Relaxed crystal structures

Fe3Co2Al3 (R3m), relaxed in r2SCAN:
{"group": "R3m", "cell": {"a": 4.005, "c": 19.918}, "sites": [["Fe", "3a", 0, 0, 0], ["Fe", "3a", 0, 0, 0.1224], ["Fe", "3a", 0, 0, 0.4994], ["Co", "3a", 0, 0, 0.2474], ["Co", "3a", 0, 0, 0.7512], ["Al", "3a", 0, 0, 0.3737], ["Al", "3a", 0, 0, 0.6273], ["Al", "3a", 0, 0, 0.8749]]}
